Relaxed structures: P63/mmc BN(0001) on R3m GeTe(11-20)

14 cells of BN(0001) on 3 of GeTe(11-20), with [1-100] along [1-10-1]; the film is strained by +4.1% and −1.6% in the plane and +0.8% along its normal. The learned potential PET-MAD placed the film on the substrate, for up to three pairs of terminations. DFT then relaxed up to 6 Å on each side of the interface, with the rest of the substrate held and the rest of the film rigid, and the same atoms of each slab alone.

The strained slab of P63/mmc BN(0001) alone (84 B and 84 N atoms), relaxed in r2SCAN+rVV10:
168
Lattice="4.3195 0 0 0.843 18.0058 0 0 0 30.24" pbc="T T F"
N 2.937 0.749 6.744
B 0.065 0.758 6.745
N 0.837 2.035 6.744
B 2.285 2.044 6.745
B 0.185 3.331 6.745
N 3.057 3.321 6.744
N 0.958 4.607 6.744
B 2.406 4.617 6.745
B 0.306 5.903 6.745
N 3.178 5.894 6.744
N 1.079 7.18 6.744
B 2.526 7.189 6.745
B 0.426 8.475 6.745
N 3.298 8.466 6.744
N 1.198 9.752 6.744
B 2.646 9.761 6.745
B 0.546 11.047 6.745
N 3.418 11.038 6.744
N 1.319 12.324 6.744
B 2.767 12.333 6.745
B 0.667 13.62 6.745
N 3.539 13.611 6.744
N 1.44 14.896 6.744
B 2.887 14.906 6.745
B 0.788 16.192 6.745
N 3.66 16.183 6.744
N 1.56 17.469 6.744
B 3.008 17.478 6.745
N 0.084 0.807 10.102
B 2.956 0.797 10.102
B 0.856 2.083 10.102
N 2.303 2.093 10.102
N 0.203 3.379 10.102
B 3.076 3.37 10.102
B 0.976 4.656 10.102
N 2.423 4.665 10.102
B 3.196 5.942 10.102
N 0.324 5.952 10.102
B 1.097 7.228 10.102
N 2.544 7.238 10.102
N 0.445 8.524 10.102
B 3.317 8.514 10.102
B 1.218 9.8 10.102
N 2.665 9.81 10.102
N 0.565 11.096 10.102
B 3.437 11.086 10.102
B 1.337 12.373 10.102
N 2.784 12.382 10.102
N 0.685 13.669 10.102
B 3.557 13.659 10.102
B 1.458 14.945 10.102
N 2.905 14.955 10.102
N 0.806 16.241 10.102
B 3.678 16.231 10.102
B 1.579 17.517 10.102
N 3.026 17.527 10.102
B 0.067 0.787 13.49
N 2.939 0.777 13.489
N 0.84 2.063 13.489
B 2.287 2.073 13.49
N 3.059 3.349 13.489
B 0.188 3.359 13.49
N 0.96 4.635 13.489
B 2.407 4.646 13.49
B 0.308 5.932 13.49
N 3.18 5.922 13.489
N 1.08 7.208 13.489
B 2.528 7.218 13.49
B 0.428 8.504 13.49
N 3.3 8.494 13.489
N 1.201 9.78 13.489
B 2.648 9.79 13.49
B 0.549 11.076 13.49
N 3.421 11.066 13.489
N 1.321 12.352 13.489
B 2.769 12.362 13.49
B 0.669 13.648 13.49
N 3.541 13.638 13.489
N 1.442 14.924 13.489
B 2.889 14.934 13.49
B 0.79 16.221 13.49
N 3.662 16.21 13.489
N 1.562 17.497 13.489
B 3.01 17.507 13.49
N 0.07 0.796 16.751
B 2.942 0.785 16.75
B 0.842 2.072 16.75
N 2.29 2.082 16.751
N 0.19 3.368 16.751
B 3.062 3.358 16.75
B 0.963 4.644 16.75
N 2.41 4.654 16.751
N 0.311 5.94 16.751
B 3.183 5.93 16.75
B 1.083 7.216 16.75
N 2.53 7.226 16.751
N 0.431 8.512 16.751
B 3.303 8.502 16.75
B 1.204 9.789 16.75
N 2.651 9.798 16.751
N 0.551 11.085 16.751
B 3.424 11.075 16.75
B 1.324 12.361 16.75
N 2.771 12.371 16.751
B 3.544 13.647 16.75
N 0.672 13.657 16.751
B 1.444 14.933 16.75
N 2.892 14.943 16.751
N 0.792 16.229 16.751
B 3.664 16.219 16.75
B 1.565 17.505 16.75
N 3.012 17.515 16.751
B 0.061 0.764 20.134
N 2.933 0.754 20.134
N 0.833 2.04 20.134
B 2.281 2.05 20.134
B 0.181 3.336 20.134
N 3.053 3.326 20.134
N 0.954 4.612 20.134
B 2.401 4.622 20.134
B 0.302 5.908 20.134
N 3.173 5.899 20.134
N 1.074 7.185 20.134
B 2.522 7.194 20.134
B 0.422 8.48 20.134
N 3.294 8.471 20.134
N 1.194 9.757 20.134
B 2.642 9.767 20.134
N 3.414 11.043 20.134
B 0.542 11.053 20.134
N 1.315 12.329 20.134
B 2.762 12.339 20.134
B 0.663 13.625 20.134
N 3.535 13.615 20.134
N 1.435 14.901 20.134
B 2.883 14.911 20.134
B 0.783 16.197 20.134
N 3.655 16.188 20.134
N 1.556 17.474 20.134
B 3.003 17.483 20.134
N 0.096 0.806 23.496
B 2.969 0.796 23.495
B 0.87 2.083 23.495
N 2.316 2.092 23.496
N 0.217 3.378 23.496
B 3.09 3.369 23.495
B 0.99 4.655 23.495
N 2.437 4.664 23.496
B 3.21 5.941 23.495
N 0.337 5.95 23.496
B 1.111 7.227 23.495
N 2.557 7.237 23.496
N 0.458 8.523 23.496
B 3.33 8.513 23.495
B 1.231 9.799 23.495
N 2.678 9.809 23.496
N 0.578 11.095 23.496
B 3.451 11.085 23.495
B 1.351 12.372 23.495
N 2.798 12.381 23.496
N 0.699 13.667 23.496
B 3.571 13.658 23.495
B 1.472 14.944 23.495
N 2.918 14.953 23.496
N 0.819 16.239 23.496
B 3.692 16.23 23.495
B 1.592 17.516 23.495
N 3.039 17.526 23.496
